Relaxed surfaces of IrOs2P6 (Pnnm)

Miller indices refer to the conventional cell with roughly a = 5.0 Å, b = 5.9 Å, c = 9.1 Å. A slab's termination, or an adsorbate's site, needn't be the most stable one. Unless it was free, the lattice is the bulk crystal's, which may come from another functional.

A (103) slab (10 Ir, 20 Os and 60 P atoms), relaxed in r2SCAN:
90
Lattice="5.8835 0 0 0 17.7168 0 0 0 25.5571" pbc="T T F"
P 5.158 0.87 7.28
P 3.696 3.806 7.328
P 5.133 6.767 7.339
P 3.667 9.728 7.28
P 5.129 12.664 7.328
P 3.692 15.625 7.339
Ir 3.004 0.037 7.782
Os 5.817 2.986 7.774
Os 3.017 5.955 7.759
Ir 5.821 8.895 7.782
Os 3.008 11.844 7.774
Os 5.809 14.814 7.759
P 2.176 2.261 7.883
P 0.779 5.203 7.854
P 2.192 8.161 7.882
P 0.765 11.119 7.883
P 2.163 14.061 7.854
P 0.75 17.019 7.882
P 5.134 2.364 9.81
P 3.675 5.339 9.805
P 5.125 8.288 9.836
P 3.691 11.222 9.81
P 5.151 14.197 9.805
P 3.7 17.147 9.836
Os 2.944 1.659 10.279
Ir 0.007 4.613 10.27
Os 2.934 7.57 10.271
Os 5.881 10.517 10.279
Ir 2.935 13.471 10.27
Os 0.008 16.429 10.271
P 0.759 0.914 10.607
P 2.216 3.857 10.624
P 0.747 6.837 10.634
P 2.183 9.773 10.607
P 0.725 12.715 10.624
P 2.195 15.695 10.634
P 3.664 0.904 12.348
P 3.686 6.786 12.338
P 5.162 9.762 12.348
P 5.139 15.645 12.338
P 5.137 3.848 12.37
P 3.688 12.707 12.37
Ir 0 0.168 12.779
Os 2.942 3.126 12.785
Os 0 6.068 12.772
Ir 2.942 9.026 12.779
Os 0 11.984 12.785
Os 2.941 14.927 12.772
P 0.744 2.408 13.219
P 2.195 5.346 13.187
P 0.722 8.29 13.209
P 2.198 11.266 13.219
P 0.746 14.204 13.187
P 2.22 17.148 13.209
P 3.689 2.357 14.923
P 5.158 5.337 14.933
P 3.701 8.28 14.95
P 5.136 11.216 14.923
P 3.667 14.196 14.933
P 5.124 17.138 14.95
Os 5.876 1.624 15.286
Ir 2.949 4.581 15.287
Os 0.003 7.536 15.278
Os 2.95 10.482 15.286
Ir 5.877 13.44 15.287
Os 2.939 16.394 15.278
P 2.184 0.906 15.721
P 2.192 6.83 15.747
P 0.758 9.764 15.721
P 0.75 15.689 15.747
P 0.733 3.855 15.752
P 2.209 12.713 15.752
P 5.134 1.033 17.675
P 3.72 3.991 17.703
P 5.118 6.933 17.674
P 3.691 9.892 17.675
P 5.105 12.85 17.703
P 3.707 15.792 17.674
Ir 2.879 0.299 17.775
Os 0.075 3.239 17.798
Os 2.876 6.208 17.783
Ir 0.063 9.157 17.775
Os 2.867 12.097 17.798
Os 0.066 15.067 17.783
P 2.191 2.427 18.218
P 0.755 5.388 18.229
P 0.751 11.285 18.218
P 2.187 14.247 18.229
P 2.216 8.324 18.277
P 0.725 17.183 18.277

A (001) slab (8 Ir, 16 Os and 48 P atoms), relaxed in r2SCAN:
72
Lattice="5.8835 0 0 0 10.1802 0 0 0 32.3468" pbc="T T F"
P 2.185 4.269 7.284
P 3.699 5.911 7.284
Ir 0 5.09 7.356
P 5.135 3.408 8.678
P 0.749 6.772 8.678
P 0.779 1.788 8.825
Os 2.878 2.713 8.834
Os 3.006 7.467 8.834
P 5.104 8.392 8.825
P 3.677 0.835 10.028
P 2.207 9.345 10.028
Os 0 0 10.233
P 2.181 4.268 10.282
P 3.703 5.912 10.282
Os 0 5.09 10.395
P 0.744 1.69 11.691
P 5.167 3.367 11.72
P 0.716 6.813 11.72
P 5.139 8.49 11.691
Ir 2.951 2.538 11.787
Ir 2.933 7.642 11.787
Os 0 0 13.191
P 3.691 0.817 13.183
P 2.194 4.259 13.216
Os 0 5.09 13.241
P 3.689 5.921 13.216
P 2.193 9.363 13.183
P 0.748 1.715 14.673
Os 2.943 2.543 14.715
P 5.135 3.365 14.676
P 0.749 6.815 14.676
Os 2.941 7.638 14.715
P 5.135 8.465 14.673
Ir 0 0 16.164
P 3.669 0.841 16.169
P 2.215 4.249 16.178
Ir 0 5.09 16.182
P 3.669 5.931 16.178
P 2.215 9.34 16.169
Os 2.941 2.548 17.631
Os 2.943 7.633 17.631
P 0.749 1.725 17.671
P 5.135 3.375 17.674
P 0.748 6.805 17.674
P 5.135 8.455 17.671
Os 0 0 19.106
P 3.689 0.831 19.131
P 2.194 9.349 19.131
P 2.193 4.273 19.164
Os 0 5.09 19.156
P 3.691 5.907 19.164
P 0.716 1.723 20.626
Ir 2.933 2.552 20.559
Ir 2.951 7.628 20.559
P 5.167 8.457 20.626
P 5.139 3.4 20.656
P 0.744 6.78 20.656
Os 0 0 21.952
P 3.703 0.822 22.065
Os 0 5.09 22.114
P 2.181 9.358 22.065
P 2.207 4.255 22.319
P 3.677 5.925 22.319
Os 3.006 2.377 23.513
P 5.104 3.302 23.522
P 0.779 6.878 23.522
Os 2.878 7.803 23.513
P 0.749 1.682 23.669
P 5.135 8.498 23.669
Ir 0 0 24.991
P 3.699 0.821 25.063
P 2.185 9.359 25.063

A (102) slab (8 Ir, 16 Os and 48 P atoms), relaxed in r2SCAN:
72
Lattice="5.8835 0 0 0 13.5771 0 0 0 28.3874" pbc="T T F"
P 5.125 0.061 7.529
P 3.679 10.553 7.861
Os 3.032 12.641 7.989
P 0.757 12.081 8.277
P 5.115 7.635 8.453
Ir 5.804 9.816 8.518
P 2.188 9.09 8.738
P 3.661 4.698 8.901
Os 2.994 6.891 9.023
P 5.141 1.633 9.262
P 0.756 6.185 9.299
Os 5.799 3.961 9.496
P 2.154 3.269 9.743
Ir 2.957 1.101 10.095
P 3.684 12.45 10.108
P 0.75 0.45 10.488
P 5.119 9.562 10.647
Os 0.011 11.805 10.683
P 3.669 6.645 11.131
P 2.186 11.158 11.126
Os 2.928 8.925 11.195
P 5.15 3.712 11.625
Ir 0.005 6.014 11.705
P 0.745 8.28 11.687
P 3.704 0.828 12.238
P 2.219 5.329 12.196
Os 2.96 3.11 12.25
P 0.772 2.441 12.726
Os 0.016 0.186 12.816
P 5.172 11.483 12.843
P 3.686 8.547 13.368
Ir 2.949 10.831 13.405
P 2.212 13.136 13.359
P 5.136 5.664 13.927
Os 0 7.919 13.923
P 0.731 10.194 13.968
P 3.673 2.757 14.42
Os 2.941 5.033 14.465
P 2.195 7.288 14.461
Ir 0.007 2.121 14.983
P 0.744 4.405 15.019
P 5.154 13.393 15.028
P 2.23 1.469 15.544
Os 2.958 12.765 15.572
P 3.714 10.51 15.661
Os 0.018 9.841 16.137
P 0.763 12.124 16.15
P 5.161 7.623 16.191
P 3.687 4.672 16.7
Ir 2.947 6.937 16.683
P 2.209 9.24 16.763
Os 5.87 4.026 17.192
P 5.127 1.794 17.261
P 0.727 6.307 17.257
Os 2.953 1.147 17.705
P 2.177 3.39 17.74
P 3.692 12.502 17.899
P 0.743 0.501 18.279
Ir 0.015 11.85 18.292
P 5.096 9.682 18.644
Os 2.857 8.99 18.892
P 3.698 6.767 19.088
P 2.2 11.319 19.125
Os 0.053 6.06 19.364
P 0.719 8.254 19.486
P 5.129 3.862 19.649
Ir 2.862 3.136 19.869
P 2.173 5.316 19.935
P 3.699 0.871 20.11
Os 0.091 0.31 20.398
P 0.738 2.398 20.526
P 2.183 12.891 20.858
